Relaxed surfaces of CoIr3Al2Ga2 (Pn-3m)

Miller indices refer to the conventional cell with roughly a = 6.0 Å. A slab's termination, or an adsorbate's site, needn't be the most stable one. Unless it was free, the lattice is the bulk crystal's, which may come from another functional.

A (110) slab (12 Al, 6 Co, 12 Ga and 18 Ir atoms), relaxed in r2SCAN with the first 16 atoms held:
48
Lattice="5.9626 0 0 0 8.4324 0 0 0 24.8605" pbc="T T F"
Al 0 0 11.376
Ga 2.981 0 11.376
Ir 1.491 2.108 11.376
Ir 4.472 2.108 11.376
Al 0 4.216 11.376
Ga 2.981 4.216 11.376
Ir 1.491 6.324 11.376
Ir 4.472 6.324 11.376
Co 1.491 0 13.484
Ir 4.472 0 13.484
Ga 0 2.108 13.484
Al 2.981 2.108 13.484
Ir 1.491 4.216 13.484
Co 4.472 4.216 13.484
Ga 0 6.324 13.484
Al 2.981 6.324 13.484
Ga 3.019 0 6.936
Ga 2.943 4.216 6.936
Al 5.935 0 7.091
Al 0.028 4.216 7.091
Ir 1.511 2.1 7.249
Ir 4.452 2.116 7.249
Ir 1.511 6.332 7.249
Ir 4.452 6.317 7.249
Ga 0 2.108 9.239
Al 2.981 2.108 9.246
Ga 0 6.324 9.239
Al 2.981 6.324 9.246
Ir 1.493 0 9.329
Co 4.47 0 9.311
Co 1.493 4.216 9.311
Ir 4.47 4.216 9.329
Al 0.031 0 15.617
Ga 2.945 0 15.621
Ir 1.486 2.141 15.552
Ir 4.477 2.076 15.552
Ga 3.017 4.216 15.621
Al 5.932 4.216 15.616
Ir 1.486 6.292 15.552
Ir 4.477 6.357 15.552
Ir 1.461 0 17.644
Co 4.482 0 17.617
Co 1.48 4.216 17.617
Ir 4.502 4.216 17.644
Al 2.981 2.109 17.733
Al 2.981 6.324 17.733
Ga 0 2.108 17.896
Ga 0 6.325 17.896

A (211) slab (20 Al, 10 Co, 20 Ga and 30 Ir atoms, net moment 0.2 μB), relaxed in r2SCAN with the first 24 atoms held:
80
Lattice="8.4324 0 0 0 10.3275 0 0 0 26.4911" pbc="T T F"
Al 0 0 12.028
Al 4.216 0 12.028
Co 0 2.582 12.028
Ir 4.216 2.582 12.028
Ga 0 5.164 12.028
Ga 4.216 5.164 12.028
Co 0 7.746 12.028
Ir 4.216 7.746 12.028
Ir 2.108 0.861 13.246
Ir 6.324 0.861 13.246
Al 2.108 3.443 13.246
Al 6.324 3.443 13.246
Ir 2.108 6.024 13.246
Ir 6.324 6.024 13.246
Ga 2.108 8.606 13.246
Ga 6.324 8.606 13.246
Ga 0 1.721 14.463
Ga 4.216 1.721 14.463
Ir 0 4.303 14.463
Co 4.216 4.303 14.463
Al 0 6.885 14.463
Al 4.216 6.885 14.463
Ir 0 9.467 14.463
Co 4.216 9.467 14.463
Ga 0 1.676 7.171
Al 0 6.689 7.243
Co 0 4.183 7.477
Co 0 9.323 7.465
Ga 2.262 5.195 8.199
Ga 6.17 5.195 8.199
Al 2.159 0.053 8.33
Al 6.274 0.053 8.33
Ir 1.999 7.761 8.442
Ir 6.433 7.761 8.442
Ir 2.008 2.627 8.452
Ir 6.425 2.627 8.452
Ga 4.216 8.624 9.261
Al 4.216 3.456 9.381
Co 4.216 0.899 9.584
Co 4.216 6.061 9.571
Ir 0 0.776 9.667
Al 0 3.368 9.74
Ir 0 5.921 9.667
Ga 0 8.508 9.756
Ga 2.126 1.731 10.787
Ga 6.306 1.731 10.787
Ir 2.151 4.321 10.839
Ir 6.282 4.321 10.839
Al 2.124 6.883 10.777
Al 6.308 6.883 10.777
Ir 2.155 9.478 10.835
Ir 6.277 9.478 10.835
Ir 2.131 2.575 15.643
Ir 6.301 2.575 15.643
Ir 2.132 7.743 15.645
Ir 6.301 7.743 15.645
Al 2.128 0.016 15.687
Al 6.304 0.016 15.687
Ga 2.133 5.167 15.684
Ga 6.299 5.167 15.684
Co 0 0.906 16.792
Al 0 3.468 16.821
Co 0 6.066 16.8
Ga 0 8.648 16.841
Ir 4.216 0.907 16.936
Ir 4.216 6.059 16.92
Al 4.216 3.468 17.069
Ga 4.216 8.631 17.084
Ir 2.047 4.336 18.019
Ir 6.385 4.336 18.019
Ir 2.061 9.545 18.014
Ir 6.371 9.545 18.014
Al 2.123 6.891 18.154
Al 6.309 6.891 18.154
Ga 2.217 1.744 18.347
Ga 6.215 1.744 18.347
Ir 0 2.629 19.051
Ir 0 7.748 19.092
Al 0 0.086 19.204
Ga 0 5.239 19.316

A (210) slab (16 Al, 8 Co, 16 Ga and 24 Ir atoms, net moment 0.3 μB), relaxed in r2SCAN with the first 20 atoms held:
64
Lattice="5.9626 0 0 0 13.3328 0 0 0 24.9862" pbc="T T F"
Al 0 2.667 11.16
Ga 2.981 2.667 11.16
Ga 0 9.333 11.16
Al 2.981 9.333 11.16
Ir 1.491 4.666 11.826
Ir 4.472 4.666 11.826
Ir 1.491 11.333 11.826
Co 4.472 11.333 11.826
Ga 0 0 12.493
Al 2.981 0 12.493
Al 0 6.666 12.493
Ga 2.981 6.666 12.493
Co 1.491 2 13.16
Ir 4.472 2 13.16
Ir 1.491 8.666 13.16
Ir 4.472 8.666 13.16
Ga 0 4 13.826
Al 2.981 4 13.826
Al 0 10.666 13.826
Ga 2.981 10.666 13.826
Ga 5.951 10.865 7.312
Al 0.002 4.238 7.38
Ir 1.618 6.024 7.983
Ir 4.383 6.007 7.983
Co 1.605 12.604 7.986
Ir 4.499 12.75 7.982
Ga 2.926 8.141 8.211
Ga 0.007 1.356 8.292
Al 0.042 7.911 8.442
Al 2.996 1.365 8.481
Ir 1.467 3.235 9.139
Ir 4.472 9.895 9.14
Co 4.46 3.325 9.18
Ir 1.464 9.976 9.163
Al 2.98 5.265 9.843
Ga 0.023 5.366 9.837
Ga 3.045 11.907 9.821
Al 5.915 11.991 9.88
Ir 1.479 0.638 10.5
Ir 4.467 0.693 10.544
Co 1.503 7.339 10.53
Ir 4.462 7.339 10.545
Ir 1.488 5.991 14.441
Ir 1.476 12.643 14.443
Co 4.479 5.995 14.456
Ir 4.473 12.691 14.476
Ga 2.945 1.336 15.12
Al 0.046 1.411 15.139
Al 3.002 7.972 15.138
Ga 0 8.1 15.181
Ir 1.497 3.42 15.846
Ir 4.455 3.357 15.832
Co 1.481 10.03 15.806
Ir 4.443 10.118 15.845
Al 5.926 5.292 16.545
Al 2.974 12.068 16.542
Ga 3.034 5.358 16.673
Ga 0.017 11.906 16.675
Ir 1.423 0.608 17.014
Co 4.629 0.725 17.008
Ir 1.471 7.321 16.989
Ir 4.524 7.317 16.99
Al 2.963 2.435 17.612
Ga 2.955 9.175 17.664

A (211) slab (20 Al, 10 Co, 20 Ga and 30 Ir atoms, net moment 0.4 μB), relaxed in r2SCAN with the first 32 atoms held:
80
Lattice="8.4324 0 0 0 10.3275 0 0 0 25.274" pbc="T T F"
Al 0 0 10.811
Al 4.216 0 10.811
Co 0 2.582 10.811
Ir 4.216 2.582 10.811
Ga 0 5.164 10.811
Ga 4.216 5.164 10.811
Co 0 7.746 10.811
Ir 4.216 7.746 10.811
Ir 2.108 0.861 12.028
Ir 6.324 0.861 12.028
Al 2.108 3.443 12.028
Al 6.324 3.443 12.028
Ir 2.108 6.024 12.028
Ir 6.324 6.024 12.028
Ga 2.108 8.606 12.028
Ga 6.324 8.606 12.028
Ga 0 1.721 13.246
Ga 4.216 1.721 13.246
Ir 0 4.303 13.246
Co 4.216 4.303 13.246
Al 0 6.885 13.246
Al 4.216 6.885 13.246
Ir 0 9.467 13.246
Co 4.216 9.467 13.246
Al 2.108 0 14.463
Al 6.324 0 14.463
Ir 2.108 2.582 14.463
Ir 6.324 2.582 14.463
Ga 2.108 5.164 14.463
Ga 6.324 5.164 14.463
Ir 2.108 7.746 14.463
Ir 6.324 7.746 14.463
Ga 2.141 5.091 7.102
Ga 6.291 5.091 7.102
Al 2.105 10.271 7.197
Al 6.327 10.271 7.197
Ir 2.166 2.506 7.329
Ir 6.266 2.506 7.329
Ir 2.173 7.607 7.352
Ir 6.26 7.607 7.352
Ga 0 8.526 8.147
Al 0 3.364 8.247
Ga 4.216 8.714 8.173
Al 4.216 3.506 8.277
Ir 0 0.766 8.363
Co 4.216 0.923 8.375
Ir 0 5.935 8.37
Co 4.216 6.099 8.4
Ga 2.076 1.719 9.633
Ga 6.356 1.719 9.633
Ir 2.113 4.307 9.632
Ir 6.319 4.307 9.632
Al 2.08 6.879 9.638
Al 6.352 6.879 9.638
Ir 2.116 9.458 9.634
Ir 6.316 9.458 9.634
Co 0 0.888 15.626
Al 4.216 3.528 15.575
Co 0 6.042 15.623
Ir 4.216 6.1 15.646
Ga 4.216 8.7 15.565
Ir 4.216 0.952 15.656
Al 0 3.477 15.655
Ga 0 8.658 15.668
Ir 2.168 4.333 16.884
Ir 6.264 4.333 16.884
Ir 2.168 9.499 16.903
Ir 6.265 9.499 16.903
Al 2.074 6.87 17.025
Al 6.359 6.87 17.025
Ga 2.106 1.714 17.158
Ga 6.326 1.714 17.158
Ir 0 2.685 17.903
Co 4.216 2.804 17.877
Ir 0 7.79 17.93
Co 4.216 7.924 17.877
Al 0 0.068 17.996
Al 4.216 0.148 18.072
Ga 0 5.246 18.08
Ga 4.216 5.315 18.141

A (210) slab (16 Al, 8 Co, 16 Ga and 24 Ir atoms, net moment 1.5 μB), relaxed in r2SCAN with the first 24 atoms held:
64
Lattice="5.9626 0 0 0 13.3328 0 0 0 24.3196" pbc="T T F"
Ir 1.491 0.667 10.493
Ir 4.472 0.667 10.493
Co 1.491 7.333 10.493
Ir 4.472 7.333 10.493
Al 0 2.667 11.16
Ga 2.981 2.667 11.16
Ga 0 9.333 11.16
Al 2.981 9.333 11.16
Ir 1.491 4.666 11.826
Ir 4.472 4.666 11.826
Ir 1.491 11.333 11.826
Co 4.472 11.333 11.826
Ga 0 0 12.493
Al 2.981 0 12.493
Al 0 6.666 12.493
Ga 2.981 6.666 12.493
Co 1.491 2 13.16
Ir 4.472 2 13.16
Ir 1.491 8.666 13.16
Ir 4.472 8.666 13.16
Ga 0 4 13.826
Al 2.981 4 13.826
Al 0 10.666 13.826
Ga 2.981 10.666 13.826
Ga 0.102 10.931 7.214
Ga 3.07 4.066 7.273
Al 5.906 4.121 7.348
Al 2.907 10.925 7.321
Ir 1.527 5.946 7.919
Ir 4.46 5.994 7.938
Ir 4.493 12.667 7.924
Co 1.471 12.71 7.994
Ga 5.931 1.335 8.268
Ga 2.918 7.982 8.258
Al 3.013 1.294 8.416
Al 0.063 7.93 8.425
Ir 1.487 3.197 9.098
Ir 1.486 9.937 9.144
Ir 4.47 9.875 9.06
Co 4.474 3.265 9.186
Ga 0.024 5.332 9.84
Al 2.971 5.324 9.847
Ga 3.005 11.978 9.853
Al 5.941 11.977 9.852
Ir 1.493 6.012 14.43
Co 4.471 6 14.437
Ir 1.483 12.645 14.43
Ir 4.476 12.725 14.503
Al 0.085 1.413 15.106
Ga 2.917 1.406 15.177
Al 3.012 8.015 15.159
Ga 5.946 8.055 15.2
Ir 4.478 3.343 15.786
Ir 1.502 3.413 15.793
Co 1.501 9.949 15.788
Ir 4.462 10.085 15.805
Al 5.921 5.32 16.509
Al 2.942 11.94 16.498
Ga 3.042 5.224 16.71
Ga 0.007 11.839 16.694
Ir 1.533 7.229 16.94
Ir 1.412 0.503 16.958
Co 4.552 0.883 16.97
Ir 4.445 7.266 16.966
